Relaxed structures: GaAs/GaAs0.9375P0.0625 on GaAs(001)

Each layer is strained to the substrate's lattice, and an alloy is one quasirandom cell.

A superlattice of the two layers (As47Ga48P), relaxed in r2SCAN:
96
Lattice="7.9917 0 0 0 7.9917 0 0 0 33.8267" pbc="T T T"
Ga 0 0.004 0.703
Ga 3.996 0 0.708
Ga 0 3.992 0.703
Ga 3.996 3.996 0.708
As 1.997 0.002 2.116
As 5.995 0.002 2.116
As 1.997 3.994 2.116
As 5.995 3.994 2.116
Ga 1.998 1.998 3.528
Ga 5.994 1.998 3.528
Ga 1.996 5.994 3.525
Ga 5.995 5.994 3.525
As 0 1.998 4.94
As 3.996 1.998 4.939
As 0 5.994 4.938
As 3.996 5.994 4.935
Ga 0 0 6.35
Ga 3.996 -0.001 6.348
Ga 0 3.996 6.35
Ga 3.996 3.997 6.348
As 1.998 0 7.761
As 5.993 0 7.761
As 1.998 3.996 7.761
As 5.993 3.996 7.761
Ga 1.998 1.998 9.172
Ga 5.994 1.998 9.172
Ga 1.998 5.994 9.173
Ga 5.994 5.994 9.173
As 0 1.998 10.584
As 3.996 1.998 10.586
As 0 5.994 10.586
As 3.996 5.994 10.586
Ga 0 0.001 11.998
Ga 3.996 0 11.998
Ga 0 3.995 11.998
Ga 3.996 3.996 11.998
As 1.998 0.001 13.412
As 5.994 0.001 13.412
As 1.998 3.995 13.412
As 5.994 3.995 13.412
Ga 1.999 1.998 14.827
Ga 5.993 1.998 14.827
Ga 1.995 5.994 14.822
Ga 5.996 5.994 14.822
As 0 1.998 16.238
As 3.996 1.998 16.239
As 0 5.994 16.239
As 3.996 5.994 16.236
Ga 0 0.001 17.652
Ga 0 3.995 17.652
Ga 3.996 3.997 17.651
Ga 3.996 7.991 17.651
As 1.997 0.002 19.064
As 5.995 0.002 19.064
As 1.997 3.994 19.064
As 5.995 3.994 19.064
Ga 1.994 1.998 20.48
Ga 5.998 1.998 20.48
Ga 1.996 5.994 20.472
Ga 5.995 5.994 20.472
As 0 1.998 21.904
As 3.996 1.998 21.883
As 0 5.994 21.885
As 3.996 5.994 21.879
Ga 0 4.007 23.308
Ga 3.996 3.997 23.289
Ga 0 7.981 23.308
Ga 3.996 7.991 23.289
As 2.008 4.005 24.708
As 5.984 4.006 24.708
As 2.008 7.982 24.708
As 5.984 7.982 24.708
Ga 2.002 1.998 26.098
Ga 5.99 1.998 26.098
Ga 2.046 5.994 26.138
Ga 5.946 5.994 26.138
As 0 1.998 27.502
As 3.996 1.998 27.508
As 0 5.994 27.501
P 3.996 5.994 27.506
Ga 0 3.998 28.907
Ga 3.996 4.042 28.873
Ga 3.996 7.945 28.873
Ga 0 7.989 28.907
As 2.006 4.004 30.301
As 5.985 4.004 30.301
As 2.006 7.984 30.301
As 5.985 7.984 30.301
Ga 2.008 1.998 31.704
Ga 5.984 1.998 31.704
Ga 1.998 5.994 31.718
Ga 5.994 5.994 31.718
As 0 1.998 33.107
As 3.996 1.998 33.126
As 0 5.994 33.126
As 3.996 5.994 33.127
